Relaxed structures: AlAs0.875P0.125/ZnS0.375Te0.625 on ZnSe0.9375Te0.0625(110)

Each layer is strained to the substrate's lattice, and an alloy is one quasirandom cell.

Bulk ZnS0.375Te0.625, strained in its (110) plane (6 S, 10 Te and 16 Zn atoms), relaxed in r2SCAN+rVV10:
32
Lattice="8.0257 0 0 0 11.35 0 0 0 8.3959" pbc="T T T"
S 2.007 4.11 1.11
Te 6.019 4.146 1.088
Zn 0.189 5.546 1.061
Zn 3.824 5.546 1.061
Te 2.006 9.974 1.088
Te 6.019 10.016 1.093
Zn 0.023 0.258 1.245
Zn 3.99 0.258 1.245
Zn 6.019 8.454 3.131
S 0.051 1.512 3.219
S 3.962 1.512 3.219
Zn 2.007 2.855 3.182
Te 0.06 6.974 3.195
Te 3.951 6.974 3.195
Zn 6.02 2.709 3.3
Zn 2.005 8.644 3.334
Zn 0.155 0.086 5.087
Zn 3.857 0.086 5.087
S 2.007 4.133 5.205
S 6.019 4.146 5.168
Zn 0.01 5.38 5.22
Zn 4.003 5.38 5.22
S 2.006 10.023 5.193
Te 6.019 9.995 5.192
Zn 2.006 8.701 7.146
Zn 6.02 2.961 7.154
Te 0.047 1.458 7.31
Te 3.967 1.458 7.31
Te 0.052 6.982 7.291
Te 3.96 6.982 7.291
Zn 6.019 8.539 7.345
Zn 2.007 3.102 7.35

A superlattice of the two layers (32 Al, 28 As, 4 P, 12 S, 20 Te and 32 Zn atoms), relaxed in r2SCAN:
128
Lattice="8.0257 0 0 0 11.35 0 0 0 32.684" pbc="T T T"
As 2.005 4.309 1.022
As 6.021 4.316 0.98
As 2.006 9.944 0.95
As 6.02 9.96 1.042
Al 0.004 5.685 1.126
Al 4.009 5.679 1.119
Al 0.008 11.324 1.077
Al 4.005 11.321 1.093
As 4.021 1.459 3.028
As 8.016 1.459 3.009
Al 2.007 2.861 2.992
Al 6.018 2.882 2.959
As 4.024 7.18 3.034
Al 2.008 8.567 2.979
As 8.014 7.179 3.05
Al 6.015 8.614 3.079
Al 4.052 0.05 5.049
Al 7.982 0.012 4.999
As 2.013 4.286 4.994
As 6.01 4.286 4.975
Al 0 5.699 5.007
Al 4.011 5.713 4.993
As 2.014 10.003 4.975
P 6.009 10.005 5.022
Al 6.018 8.592 6.944
P 4.017 1.463 6.978
As 8.02 1.467 6.97
Al 2.049 2.839 6.977
Al 5.975 2.844 6.961
As 4.018 7.156 6.967
As 8.017 7.155 6.97
Al 2.005 8.56 6.956
Al 4.013 0.085 8.927
As 6.011 4.293 8.941
As 2.013 10.001 8.941
Al 8.023 0.051 8.964
As 2.011 4.289 8.974
Al 4.016 5.724 8.956
Al 8.019 5.715 8.952
As 6.01 10.002 8.954
Al 6.016 2.878 10.939
As 4.022 7.168 10.933
As 8.013 7.167 10.933
Al 2.01 8.568 10.931
As 4.02 1.449 10.97
As 8.015 1.449 10.974
Al 2.007 2.861 10.983
Al 6.011 8.614 10.98
As 6.012 4.321 12.915
Al 0.005 5.724 12.913
Al 4.005 5.731 12.908
As 2.012 9.994 12.931
P 6.008 9.988 12.945
Al 4.043 0.039 12.999
Al 7.988 0.002 12.968
As 2.011 4.313 12.965
Al 5.977 2.761 14.795
Al 2.004 8.494 14.846
Al 6.019 8.5 14.806
As 0.013 1.475 14.919
P 3.996 1.485 14.896
Al 2.044 2.84 14.925
As 0.009 7.109 14.909
As 4.001 7.112 14.909
Zn 0.179 5.574 16.765
Zn 3.838 5.594 16.776
Zn 3.999 0.339 16.932
S 2.018 4.06 16.923
Zn 0.007 0.297 17.017
Te 6.014 4.129 17.022
Te 6.005 10 16.976
Te 2.015 9.991 17.053
S 3.968 1.453 19.042
Zn 2.016 2.799 19.05
Te 0.069 6.888 19.019
Te 3.935 6.884 19.036
Zn 6.009 8.361 18.98
S 0.05 1.464 19.076
Zn 6.017 2.654 19.215
Zn 2.005 8.572 19.245
Zn 0.15 0.029 20.935
Zn 3.867 0.028 20.916
Te 6.021 9.921 21.036
S 2.008 4.076 21.066
S 6.021 4.094 21.068
Zn 0.014 5.332 21.081
Zn 4.003 5.327 21.09
S 2.008 9.971 21.08
Zn 2.01 8.65 23.028
Zn 6.02 2.898 23.051
Te 0.045 1.389 23.172
Te 3.971 1.386 23.161
Zn 2.01 3.026 23.207
Te 0.056 6.931 23.157
Te 3.963 6.931 23.161
Zn 6.022 8.489 23.215
Zn 0.19 5.498 25.331
Zn 3.826 5.498 25.332
S 2.009 4.062 25.356
Te 6.021 4.098 25.372
Te 2.008 9.909 25.376
Te 6.02 9.949 25.372
Zn 0.024 0.194 25.505
Zn 3.991 0.195 25.503
Zn 2.011 2.816 27.426
Zn 6.02 8.387 27.419
S 0.054 1.471 27.466
S 3.966 1.471 27.467
Te 0.065 6.907 27.484
Te 3.951 6.906 27.485
Zn 6.023 2.667 27.592
Zn 2.008 8.586 27.635
Zn 0.145 0.034 29.313
Zn 3.87 0.038 29.32
S 2.01 4.067 29.462
S 6.023 4.06 29.5
Zn 0.003 5.308 29.517
Zn 4.018 5.307 29.516
Te 6.019 9.944 29.467
S 2.008 9.989 29.475
Te 0.022 1.413 31.547
Te 0.032 7.01 31.534
Te 3.984 7.009 31.53
Zn 2.009 8.755 31.518
Te 3.993 1.413 31.56
Zn 6.022 3.036 31.617
Zn 2.006 3.079 31.626
Zn 6.02 8.617 31.732
